Relaxed structures from a DFT study of interstitial H near the interface of amorphous Al2O3 on amorphous InGaZn4O7

They can include metastable forms and reference structures, such as a clean host or a free molecule. Learned potentials proposed many of the starting structures, and made any amorphous part.

A periodic cell (Al52Ga11HIn11O155Zn44, charge +1), relaxed in r2SCAN:
274
Lattice="11 0 0 0 11 0 0 0 25.5228" pbc="T T T"
O 2.184 0.324 0.022
Al 3.629 1.351 0.075
Zn 3.589 4.406 0.06
Zn 0.564 1.341 0.217
O 5.55 3.93 0.177
O 8.554 7.741 0.17
Al 10.682 4.587 0.347
Zn 2.237 6.969 0.375
Zn 10.51 7.904 0.436
Zn 5.086 8.633 0.39
Ga 6.65 0.498 0.516
O 6.995 9.725 0.591
In 7.556 5.802 0.661
O 3.202 8.835 0.79
Zn 8.625 2.308 1.427
O 2.992 5.606 1.445
O 6.015 7.189 1.43
O 3.969 1.882 1.724
O 10.427 1.562 1.843
O 6.882 1.369 2.123
O 7.767 3.987 2.074
O 10.848 4.483 2.141
O 0.869 7.604 2.074
In 7.747 8.446 2.13
In 5.709 3.196 2.289
Zn 4.465 6.518 2.388
Zn 1.352 5.704 2.586
O 8.719 6.61 2.576
Zn 2.356 8.894 2.638
Zn 10.726 10.903 2.816
O 9.54 9.37 2.967
Ga 3.056 0.953 3.066
O 1.68 10.682 3.051
Zn 0.34 2.791 3.169
O 4.882 4.878 3.335
Zn 10.482 7.678 3.513
In 8.951 4.826 3.648
O 3.797 7.904 3.626
O 6.955 9.566 3.674
Zn 6.339 0.599 3.835
O 2.166 2.44 3.809
O 4.424 10.97 3.804
O 5.472 2.492 4.409
Zn 5.243 8.976 4.445
O 1.943 5.468 4.453
Ga 8.663 10.007 4.621
O 10.212 3.38 4.716
In 3.426 3.859 4.669
O 10.296 0.165 4.808
Zn 5.746 5.77 4.844
O 0.947 8.377 4.815
O 9.958 6.319 5.065
Zn 2.62 7.29 5.085
Zn 1.054 10.335 5.221
O 7.569 5.021 5.282
O 7.675 0.432 5.358
O 6.371 7.396 5.588
Zn 4.36 0.611 5.658
In 0.375 4.846 5.774
O 8.934 8.649 5.844
Zn 9.449 1.592 5.899
Ga 8.143 6.865 5.946
O 2.5 0.311 6.136
O 4.654 4.671 6.099
In 6.467 3.255 6.178
O 5.007 9.768 6.223
In 10.793 7.971 6.575
O 1.852 3.622 6.666
O 3.283 7.699 6.845
Zn 6.65 10.777 6.898
Zn 1.558 1.691 6.984
O 5.451 1.459 7.061
O 8.226 2.487 7.134
Zn 5.407 8.142 7.248
Zn 2.963 9.634 7.287
O 0.859 9.538 7.371
O 0.56 6.198 7.473
O 10.749 1.522 7.571
O 8.715 6.863 7.777
Zn 4.675 5.12 7.979
O 6.239 4.022 8.217
Zn 2.344 6.839 8.255
O 6.784 9.563 8.389
Zn 9.722 2.892 8.518
Ga 1.986 3.867 8.524
Zn 0.092 10.849 8.536
Zn 4.253 1.2 8.561
O 5.595 6.746 8.554
Zn 7 2.328 8.764
O 2.604 2.159 8.895
Zn 7.292 5.606 8.853
O 3.887 10.303 8.896
Zn 10.209 5.757 8.977
O 3.115 5.164 9.148
In 8.362 8.48 9.208
O 0.401 4.036 9.406
O 8.786 4.457 9.354
O 9.593 10.129 9.638
O 5.715 1.35 9.933
O 2.209 7.771 9.887
O 8.595 2.009 10.049
Zn 5.692 10.187 10.004
O 1.229 0.002 10.169
O 10.281 7.166 10.367
Zn 5.516 7.251 10.411
O 7.498 7.061 10.47
In 2.864 9.605 10.626
Ga 8.577 0.326 10.73
In 2.179 1.723 10.971
Ga 8.427 3.639 11.095
Ga 0.963 7.27 11.107
Zn 3.432 5.117 11.208
O 4.744 8.825 11.227
O 7.252 10.202 11.203
O 6.602 3.856 11.311
Zn 10.92 10.157 11.315
Ga 5.413 2.436 11.375
Zn 0.415 4.349 11.367
O 3.719 3.189 11.537
O 3.442 0.277 11.806
O 9.622 4.862 11.84
Zn 8.856 6.89 11.845
O 1.656 5.77 12.038
O 4.902 6.123 11.954
O 0.657 2.579 12.126
O 0.974 8.809 12.109
O 9.669 0.26 12.227
Zn 6.401 5.216 12.738
O 8.425 2.552 12.861
Zn 4.721 7.838 12.982
Zn 7.652 9.739 12.998
O 5.614 1.553 13.093
Ga 10.136 1.883 13.114
Al 4.073 0.519 13.406
O 8.972 8.352 13.379
O 7.962 6.037 13.565
Zn 10.866 8.574 13.735
Zn 9.692 5.182 13.772
O 2.973 7.544 13.838
Zn 4.252 3.26 13.993
Al 1.985 6.074 14.002
Ga 7.082 2.336 14.108
O 6.292 8.385 14.07
O 3.131 1.676 14.228
Zn 1.492 2.673 14.162
O 2.679 4.431 14.213
O 6.142 3.99 14.291
O 0.199 6.63 14.253
O 0.16 1.155 14.39
O 10.512 3.639 14.429
O 4.178 10.001 14.356
O 7.155 10.729 14.619
Al 7.732 7.442 14.668
Al 2.821 8.91 14.932
O 1.181 9.569 14.858
Al 5.753 9.782 15.255
Al 0.314 10.941 15.568
O 7.838 1.923 15.777
O 9.648 10.314 15.944
Al 8.107 0.199 16.013
Al 5.905 4.807 15.958
O 4.36 5.7 15.976
O 1.868 6.032 16.002
O 6.862 6.438 16
O 4.542 3.248 16.104
Al 2.976 4.419 16.123
Al 0.228 6.686 16.081
O 9.005 7.597 16.076
Al 10.734 3.75 16.152
O 1.48 3.249 16.259
O 5.315 0.196 16.561
O 10.126 5.394 16.594
O 3.18 8.415 16.581
O 6.373 8.959 16.706
O 7.47 4.29 16.901
Al 8.361 5.87 16.93
Al 9.715 8.913 17.03
O 0.851 0.528 17.058
Al 4.829 1.824 17.086
O 0.333 8.178 17.097
O 9.873 2.839 17.321
Al 3.481 6.499 17.36
Al 1.614 1.977 17.512
Al 7.982 2.663 17.496
O 7.725 0.057 17.756
Al 6.375 7.547 17.803
Al 1.933 8.665 17.837
O 3.282 1.537 17.921
O 3.068 4.731 17.913
Al 6.068 10.306 17.992
O 6.175 2.432 18.136
O 5.018 6.573 18.389
O 7.777 6.609 18.45
O 2.417 7.198 18.626
O 9.456 9.471 18.682
O 2.237 10.056 18.839
O 1.126 2.915 18.93
O 5.945 8.859 19.078
O 8.707 1.992 19.154
Al 10.258 2.949 19.166
O 5.104 0.199 19.344
Al 8.898 0.198 19.253
Al 3.34 0.377 19.259
O 9.495 4.657 19.34
H 10.275 5.251 19.348
Al 2.524 4.182 19.469
Al 5.771 3.106 19.696
O 6.495 4.719 19.985
Al 5.183 5.934 20.035
O 3.969 3.118 20.082
O 1.103 5.281 20.075
Al 8.153 5.683 20.067
Al 9.996 8.576 20.081
O 10.66 0.273 20.232
O 0.723 8.431 20.151
Al 2.031 6.972 20.338
O 9.261 7.076 20.409
Al 1.183 10.171 20.406
O 3.561 5.581 20.61
Al 5.03 8.652 20.581
O 7.748 10.814 20.576
O 2.439 0.451 20.791
Al 6.107 0.372 20.906
O 10.614 2.934 20.989
O 3.301 8.347 20.984
O 5.935 2.108 21.142
O 5.853 7.151 21.154
Al 0.595 4.308 21.452
Al 10.789 1.348 21.741
O 9.527 9.216 21.669
O 5.294 9.988 21.671
Al 4.274 2.652 21.836
O 8.386 5.571 21.984
O 2.225 3.751 22.051
O 1.842 6.636 22.137
Al 9.016 7.307 22.169
O 0.902 10.152 22.345
Al 8.387 10.483 22.253
Al 3.296 5.338 22.51
Al 2.371 0.336 22.59
O 9.248 1.107 22.554
O 3.991 1.154 22.749
O 4.734 4.103 22.801
Al 2.98 8.069 22.759
O 6.827 0.345 22.99
O 1.108 1.621 23
O 10.791 4.812 22.957
O 7.623 7.965 22.982
O 4.221 6.833 23.146
Al 5.981 7.221 23.069
O 10.436 7.497 23.249
Al 8.951 4.606 23.32
O 7.562 3.39 23.382
Al 10.601 9.321 23.378
Al 5.068 10.572 23.399
O 3.239 9.862 23.488
Al 7.908 1.673 23.557
Al 0.816 6.358 23.652
Al 1.683 3.264 23.806
O 8.947 9.945 23.92
Al 6.053 4.228 23.994
O 2.293 5.092 24.091
O 5.747 8.868 24.1
O 6.559 5.89 24.183
O 1.939 7.87 24.224
Al 7.688 8.879 24.565
O 3.074 2.744 24.768
Al 2.118 9.576 25.028
O 5.048 0.413 25.095
O 0.429 3.174 25.133
O 9.076 4.735 25.114
O 0.295 9.542 25.082
O 8.011 1.487 25.283
O 0.34 6.153 25.418

A periodic cell (Al52Ga11HIn11O155Zn44, charge +1), relaxed in r2SCAN:
274
Lattice="11 0 0 0 11 0 0 0 25.5228" pbc="T T T"
Al 3.628 1.359 0.054
Zn 3.549 4.383 0.074
O 5.49 3.834 0.161
O 8.592 7.763 0.183
Zn 0.568 1.354 0.253
Al 10.652 4.585 0.336
Zn 2.215 6.962 0.38
Zn 5.093 8.627 0.371
Ga 6.65 0.501 0.495
O 7.044 9.736 0.542
Zn 10.511 7.879 0.6
In 7.562 5.812 0.676
O 3.216 8.827 0.807
Zn 8.617 2.287 1.422
O 2.983 5.606 1.438
O 6.005 7.2 1.412
O 3.952 1.867 1.712
O 10.42 1.548 1.847
O 6.876 1.352 2.107
O 7.761 3.968 2.054
O 10.841 4.468 2.125
O 0.876 7.578 2.126
In 7.747 8.452 2.118
In 5.702 3.184 2.283
Zn 4.461 6.518 2.389
O 8.661 6.577 2.543
Zn 1.352 5.67 2.599
Zn 2.375 8.89 2.665
Zn 10.742 10.88 2.813
O 9.555 9.344 2.947
O 1.684 10.672 3.015
Ga 3.051 0.947 3.066
Zn 0.33 2.773 3.176
O 4.87 4.874 3.32
In 8.941 4.812 3.639
Zn 10.503 7.694 3.594
O 3.804 7.898 3.636
O 6.956 9.586 3.642
O 2.161 2.433 3.805
O 4.41 10.979 3.826
Zn 6.315 0.621 3.85
O 5.5 2.51 4.383
O 1.957 5.458 4.455
Zn 5.275 8.952 4.453
Ga 8.651 10.016 4.597
O 10.202 3.364 4.708
In 3.431 3.837 4.68
O 10.287 0.159 4.793
Zn 5.74 5.752 4.833
O 0.938 8.372 4.879
O 9.962 6.292 5.027
Zn 2.617 7.291 5.098
O 7.568 5.018 5.276
Zn 0.997 10.313 5.293
O 7.675 0.437 5.351
O 6.357 7.386 5.568
Zn 4.315 0.53 5.702
In 0.383 4.819 5.758
O 8.939 8.627 5.769
Zn 9.443 1.577 5.913
Ga 8.132 6.862 5.912
O 4.656 4.663 6.099
O 2.462 0.251 6.183
In 6.464 3.242 6.181
O 5.079 9.764 6.212
In 10.749 7.941 6.636
O 1.856 3.586 6.658
O 3.28 7.734 6.846
Zn 6.662 10.805 6.916
O 5.416 1.465 7.04
Zn 1.55 1.659 7.028
O 8.216 2.471 7.14
Zn 5.377 8.159 7.254
O 0.598 6.16 7.434
O 0.777 9.531 7.432
Zn 2.855 9.61 7.407
O 10.73 1.499 7.584
O 8.773 6.908 7.728
Zn 4.696 5.12 7.982
O 6.263 4.04 8.212
Zn 2.37 6.799 8.234
O 6.779 9.615 8.43
Zn 9.721 2.877 8.536
Ga 1.993 3.846 8.52
O 5.611 6.76 8.54
Zn 4.256 1.194 8.573
Zn 0.064 10.861 8.636
Zn 7.011 2.347 8.782
O 2.588 2.133 8.896
Zn 7.309 5.629 8.855
Zn 10.258 5.729 8.943
O 3.87 10.31 8.926
O 3.132 5.133 9.135
In 8.371 8.513 9.172
O 8.805 4.481 9.335
O 0.411 4.016 9.409
O 9.539 10.155 9.696
O 5.706 1.4 9.933
O 2.361 7.751 9.852
O 8.578 2.051 10.069
Zn 5.711 10.233 10.069
O 10.431 7.169 10.233
O 1.181 10.986 10.252
O 7.534 7.076 10.426
Zn 5.528 7.29 10.395
In 2.859 9.625 10.691
Ga 8.57 0.382 10.821
In 2.156 1.715 10.978
Ga 1.073 7.285 11.044
Ga 8.432 3.694 11.094
Zn 3.468 5.124 11.211
O 6.611 3.917 11.343
O 4.774 8.851 11.252
O 7.194 10.35 11.341
Ga 5.42 2.486 11.377
Zn 0.414 4.418 11.363
Zn 10.806 10.015 11.407
O 3.719 3.204 11.543
Zn 8.986 6.954 11.73
O 3.487 0.33 11.822
O 9.61 4.962 11.829
O 4.936 6.149 11.94
O 1.7 5.791 12.039
O 1.19 8.825 12.046
O 9.776 0.43 12.2
O 0.732 2.686 12.153
O 9.391 8.64 12.656
Zn 6.468 5.319 12.758
O 8.463 2.665 12.87
Zn 4.728 7.848 12.976
Zn 7.74 9.579 13.02
O 5.643 1.639 13.12
Ga 10.192 2.002 13.119
Al 4.126 0.547 13.422
O 7.989 6.222 13.627
Zn 0.009 8.591 13.684
Zn 9.663 5.291 13.779
O 3.004 7.541 13.875
Zn 4.303 3.288 14.011
Al 1.996 6.086 13.997
Ga 7.11 2.452 14.087
Zn 1.584 2.713 14.135
O 6.31 8.287 14.14
O 2.729 4.456 14.229
O 0.219 6.674 14.228
O 3.207 1.681 14.308
O 6.175 4.093 14.333
O 4.218 9.988 14.329
O 0.231 1.271 14.396
O 10.526 3.746 14.384
O 7.186 10.608 14.602
O 1.23 9.628 14.845
Al 2.852 8.927 14.935
Al 7.568 7.305 14.978
Al 5.765 9.74 15.259
Al 0.375 0.026 15.536
O 7.779 1.898 15.736
O 9.044 7.843 15.814
Al 8.116 0.193 15.94
O 9.711 10.453 15.908
O 4.376 5.727 16.028
O 1.831 6.031 15.997
Al 0.185 6.707 16.05
Al 10.735 3.786 16.103
Al 2.964 4.458 16.138
Al 5.883 4.758 16.061
O 4.565 3.269 16.152
O 1.48 3.285 16.255
O 6.933 6.349 16.325
O 5.29 0.154 16.546
O 10.069 5.434 16.592
O 3.182 8.425 16.592
O 6.319 8.886 16.724
Al 9.744 8.994 16.899
O 7.353 4.128 17
O 0.883 0.547 17.061
Al 4.795 1.781 17.071
O 0.323 8.191 17.069
O 9.843 2.843 17.22
Al 3.492 6.524 17.399
Al 1.591 2.019 17.513
Al 7.938 2.514 17.509
Al 8.444 5.437 17.47
O 7.71 0.027 17.688
Al 1.914 8.67 17.817
O 3.253 1.547 17.936
O 3.051 4.755 17.936
Al 6.409 7.493 17.861
Al 6.048 10.261 17.973
O 6.123 2.304 18.191
O 4.998 6.593 18.465
O 2.393 7.215 18.638
O 9.452 9.428 18.594
O 7.768 6.63 18.682
O 2.173 10.046 18.845
O 1.068 2.969 18.918
O 9.117 4.55 19.045
O 8.765 1.895 19.074
Al 10.165 3.062 19.071
O 6.003 8.849 19.115
Al 8.893 0.135 19.201
O 5.033 0.126 19.325
Al 3.279 0.356 19.252
Al 2.462 4.2 19.472
Al 5.666 3.063 19.691
Al 9.999 8.478 19.941
O 6.383 4.659 20.04
O 3.88 3.104 20.103
O 1.03 5.333 20.104
Al 8.079 5.494 20.112
Al 5.138 5.927 20.092
H 10.494 6.195 20.145
O 0.711 8.425 20.18
O 10.613 0.198 20.28
O 9.709 6.771 20.334
Al 2.053 6.994 20.361
Al 1.142 10.147 20.431
O 7.705 10.871 20.514
O 3.503 5.581 20.631
Al 5.039 8.641 20.588
Al 6.055 0.349 20.844
O 2.397 0.412 20.811
O 10.5 3.004 20.926
O 3.306 8.336 21
O 5.852 2.067 21.141
O 5.828 7.137 21.211
O 9.154 8.973 21.376
Al 0.537 4.314 21.452
Al 10.718 1.405 21.671
O 5.28 9.988 21.668
Al 4.216 2.627 21.847
O 8.35 5.609 21.924
O 2.15 3.761 22.053
Al 8.386 10.452 22.147
O 1.826 6.654 22.159
Al 9.022 7.331 22.167
O 0.859 10.078 22.402
O 9.208 1.095 22.495
Al 3.248 5.333 22.535
Al 2.318 0.318 22.611
O 3.931 1.147 22.779
O 4.677 4.081 22.808
Al 2.967 8.071 22.783
O 1.04 1.621 22.939
O 10.711 4.854 22.933
O 6.84 0.29 23.002
Al 5.957 7.189 23.118
O 7.635 7.832 23.094
O 4.188 6.814 23.193
O 10.447 7.544 23.211
O 7.531 3.378 23.342
Al 8.878 4.63 23.314
Al 5.066 10.558 23.395
Al 7.892 1.649 23.525
O 3.229 9.845 23.498
Al 10.7 9.298 23.562
Al 0.785 6.366 23.659
Al 1.632 3.251 23.796
O 9.013 9.879 23.779
Al 6.004 4.174 24.005
O 2.233 5.086 24.098
O 5.738 8.859 24.083
O 6.526 5.824 24.209
O 1.899 7.891 24.244
Al 7.731 8.874 24.551
O 3.013 2.74 24.767
O 5.043 0.406 25.085
O 0.371 3.163 25.104
O 9.046 4.745 25.096
Al 2.14 9.578 25.074
O 0.308 9.536 25.233
O 8.021 1.481 25.254
O 0.303 6.161 25.42
O 2.177 0.337 25.499

A periodic cell (Al52Ga11HIn11O155Zn44, charge +1), relaxed in r2SCAN:
274
Lattice="11 0 0 0 11 0 0 0 25.5228" pbc="T T T"
Al 3.616 1.363 0.027
Zn 3.525 4.393 0.05
Zn 0.557 1.353 0.243
O 5.488 3.91 0.174
O 8.551 7.743 0.166
Al 10.678 4.579 0.345
Zn 2.202 7.018 0.436
Zn 5.08 8.635 0.393
Ga 6.635 0.497 0.516
Zn 10.498 7.9 0.457
O 6.991 9.724 0.571
In 7.551 5.806 0.696
O 3.196 8.867 0.791
Zn 8.603 2.305 1.437
O 2.972 5.605 1.429
O 5.997 7.192 1.427
O 3.924 1.888 1.685
O 10.413 1.563 1.842
O 6.852 1.369 2.118
O 7.742 3.98 2.08
O 10.846 4.47 2.135
O 0.871 7.601 2.091
In 7.741 8.452 2.123
In 5.679 3.198 2.286
Zn 4.446 6.515 2.388
Zn 1.345 5.687 2.6
O 8.678 6.594 2.56
Zn 2.359 8.917 2.656
Zn 10.725 10.897 2.817
O 9.537 9.364 2.95
O 1.67 10.7 2.992
Ga 3.041 0.965 3.052
Zn 0.329 2.78 3.178
O 4.856 4.882 3.333
Zn 10.488 7.694 3.545
O 3.789 7.912 3.621
O 6.944 9.586 3.65
In 8.941 4.821 3.65
O 2.159 2.445 3.808
O 4.398 10.99 3.81
Zn 6.308 0.622 3.852
O 5.474 2.514 4.392
Zn 5.257 8.96 4.448
O 1.95 5.468 4.456
Ga 8.641 10.018 4.601
O 10.2 3.37 4.714
In 3.423 3.846 4.694
O 10.28 0.167 4.798
Zn 5.734 5.76 4.84
O 0.927 8.383 4.848
O 9.961 6.304 5.037
Zn 2.607 7.304 5.086
O 7.562 5.026 5.282
Zn 0.99 10.319 5.297
O 7.665 0.443 5.35
O 6.352 7.396 5.571
Zn 4.312 0.556 5.684
In 0.381 4.825 5.762
O 8.927 8.639 5.789
Zn 9.44 1.581 5.915
Ga 8.126 6.869 5.918
O 4.656 4.669 6.109
O 2.461 0.264 6.172
In 6.459 3.248 6.185
O 5.051 9.772 6.209
In 10.753 7.941 6.61
O 1.856 3.592 6.662
O 3.277 7.731 6.838
Zn 6.647 10.808 6.909
O 5.413 1.471 7.039
Zn 1.548 1.665 7.026
O 8.216 2.478 7.14
Zn 5.376 8.164 7.25
O 0.597 6.168 7.438
O 0.788 9.529 7.412
Zn 2.878 9.618 7.382
O 10.732 1.497 7.588
O 8.764 6.902 7.734
Zn 4.704 5.13 7.99
O 6.269 4.044 8.22
Zn 2.369 6.806 8.233
O 6.772 9.617 8.421
Zn 9.728 2.877 8.536
Ga 2.002 3.848 8.525
O 5.621 6.768 8.542
Zn 4.259 1.193 8.573
Zn 0.076 10.85 8.628
Zn 7.017 2.349 8.783
O 2.592 2.132 8.898
Zn 7.323 5.63 8.852
O 3.875 10.309 8.922
Zn 10.27 5.73 8.952
O 3.139 5.135 9.14
In 8.363 8.515 9.159
O 8.817 4.479 9.339
O 0.423 4.013 9.42
O 9.549 10.143 9.688
O 5.712 1.398 9.933
O 2.377 7.739 9.861
O 8.587 2.046 10.067
Zn 5.718 10.236 10.069
O 1.186 10.975 10.249
O 10.454 7.157 10.253
O 7.55 7.079 10.429
Zn 5.544 7.288 10.399
In 2.868 9.62 10.683
Ga 8.588 0.376 10.814
In 2.16 1.707 10.977
Ga 8.447 3.686 11.096
Ga 1.096 7.272 11.061
Zn 3.486 5.121 11.21
O 4.786 8.851 11.25
O 6.626 3.909 11.349
O 7.211 10.345 11.331
Ga 5.429 2.483 11.379
Zn 0.433 4.406 11.375
Zn 10.813 9.99 11.4
O 3.729 3.201 11.55
Zn 9.004 6.952 11.732
O 3.493 0.325 11.82
O 9.628 4.947 11.835
O 4.954 6.145 11.945
O 1.722 5.778 12.055
O 1.212 8.819 12.055
O 9.795 0.418 12.192
O 0.745 2.67 12.17
O 9.417 8.637 12.668
Zn 6.487 5.312 12.763
O 8.476 2.649 12.87
Zn 4.746 7.849 12.973
Zn 7.757 9.573 13.009
O 5.651 1.627 13.118
Ga 10.201 1.982 13.126
Al 4.134 0.542 13.417
O 8.015 6.223 13.618
Zn 0.037 8.595 13.696
Zn 9.682 5.279 13.783
O 3.028 7.532 13.886
Zn 4.306 3.282 14.014
Al 2.02 6.076 14.012
Ga 7.121 2.433 14.083
Zn 1.586 2.692 14.148
O 6.345 8.303 14.115
O 0.245 6.669 14.239
O 3.212 1.67 14.308
O 6.186 4.075 14.332
O 2.723 4.437 14.252
O 4.24 9.986 14.327
O 0.215 1.26 14.431
O 10.532 3.732 14.399
O 7.217 10.622 14.595
Al 2.877 8.925 14.939
O 1.257 9.632 14.862
Al 7.586 7.304 14.97
Al 5.796 9.747 15.243
Al 0.388 0.014 15.572
O 7.815 1.89 15.73
Al 8.151 0.182 15.942
O 9.053 7.812 15.858
O 9.732 10.418 15.946
O 4.364 5.693 16.039
O 1.851 6.03 16.031
Al 10.75 3.759 16.115
Al 5.898 4.758 16.054
Al 0.2 6.711 16.054
O 4.577 3.253 16.151
Al 2.974 4.429 16.162
O 1.489 3.268 16.284
O 6.876 6.346 16.261
O 5.312 0.151 16.551
O 10.118 5.413 16.606
O 3.202 8.421 16.594
O 6.369 8.895 16.7
O 7.399 4.133 16.998
Al 9.736 8.969 16.965
O 0.894 0.558 17.094
Al 4.812 1.776 17.076
O 0.333 8.192 17.078
O 9.86 2.827 17.257
Al 3.478 6.504 17.395
Al 7.943 2.496 17.494
Al 8.506 5.415 17.489
Al 1.605 2.025 17.563
O 7.748 0.039 17.698
Al 6.415 7.47 17.807
Al 1.926 8.68 17.806
O 3.279 1.556 17.962
O 3.055 4.721 17.974
Al 6.09 10.255 17.964
O 6.154 2.303 18.166
O 4.994 6.597 18.444
O 7.772 6.611 18.592
O 2.374 7.208 18.626
O 9.482 9.445 18.665
O 2.224 10.044 18.839
O 1.099 2.998 18.974
O 8.72 1.925 19.11
Al 10.149 3.048 19.098
O 9.248 4.636 19.078
O 6.026 8.835 19.084
Al 8.929 0.154 19.228
O 5.099 0.128 19.335
Al 3.343 0.342 19.253
H 0.282 5.49 19.359
Al 2.6 4.116 19.549
Al 5.805 3.064 19.691
O 6.457 4.68 20.018
O 4.013 3.068 20.136
O 0.955 5.412 20.055
Al 8.19 5.641 20.139
Al 5.17 5.903 20.054
Al 10.004 8.529 20.066
O 10.666 0.297 20.238
O 0.735 8.46 20.173
Al 2.074 7.117 20.355
Al 1.165 10.201 20.413
O 9.399 6.985 20.46
O 3.501 5.559 20.576
Al 5.082 8.627 20.563
O 7.774 10.791 20.556
O 2.454 0.436 20.787
Al 6.127 0.312 20.861
O 10.461 3.038 20.937
O 3.345 8.344 20.986
O 6.007 2.051 21.132
O 5.846 7.115 21.173
Al 0.447 4.372 21.46
O 9.52 9.193 21.642
Al 10.734 1.439 21.676
O 5.33 9.954 21.668
Al 4.409 2.58 21.85
O 2.087 3.86 21.915
O 8.35 5.565 22.002
O 1.825 6.661 22.112
Al 9.04 7.312 22.183
Al 8.406 10.482 22.24
O 0.922 10.134 22.367
O 9.236 1.126 22.539
Al 3.251 5.325 22.478
Al 2.359 0.338 22.583
O 4.006 1.124 22.745
O 4.7 4.074 22.788
Al 3.005 8.066 22.777
O 1.093 1.672 22.887
O 6.843 0.312 23.004
O 10.716 4.844 22.983
O 7.628 7.947 22.985
O 4.214 6.79 23.134
Al 5.982 7.196 23.075
O 10.444 7.509 23.272
O 7.516 3.377 23.401
Al 8.878 4.62 23.368
Al 10.618 9.324 23.393
Al 5.083 10.542 23.394
O 3.256 9.84 23.475
Al 7.897 1.661 23.564
Al 1.643 3.271 23.746
Al 0.82 6.372 23.668
O 8.963 9.941 23.904
Al 6.008 4.218 24.015
O 2.249 5.067 24.037
O 5.74 8.838 24.096
O 6.565 5.864 24.189
O 1.959 7.85 24.234
Al 7.694 8.879 24.556
O 3.049 2.745 24.696
Al 2.119 9.578 25.014
O 5.04 0.408 25.081
O 0.412 3.167 25.099
O 9.054 4.725 25.146
O 0.303 9.521 25.097
O 8.009 1.477 25.287
O 2.163 0.347 25.438
O 0.338 6.148 25.426
